Relaxed crystal structures

CsTaN2 (Fd-3m), relaxed in r2SCAN:
{"group": "Fd-3m", "origin": 2, "cell": {"a": 8.885}, "sites": [["Cs", "8a", 0.125, 0.125, 0.125], ["Ta", "8b", 0.375, 0.375, 0.375], ["N", "16d", 0.5, 0.5, 0.5]]}

LuNbN2 (P63/mmc), relaxed in r2SCAN:
{"group": "P6_3/mmc", "cell": {"a": 3.145, "c": 10.876}, "sites": [["Lu", "2a", 0, 0, 0], ["Nb", "2d", "2/3", "1/3", 0.25], ["N", "4f", "1/3", "2/3", 0.1282]]}

LuTaN2 (P63/mmc), relaxed in r2SCAN:
{"group": "P6_3/mmc", "cell": {"a": 3.131, "c": 10.88}, "sites": [["Lu", "2a", 0, 0, 0], ["Ta", "2d", "2/3", "1/3", 0.25], ["N", "4f", "1/3", "2/3", 0.1291]]}
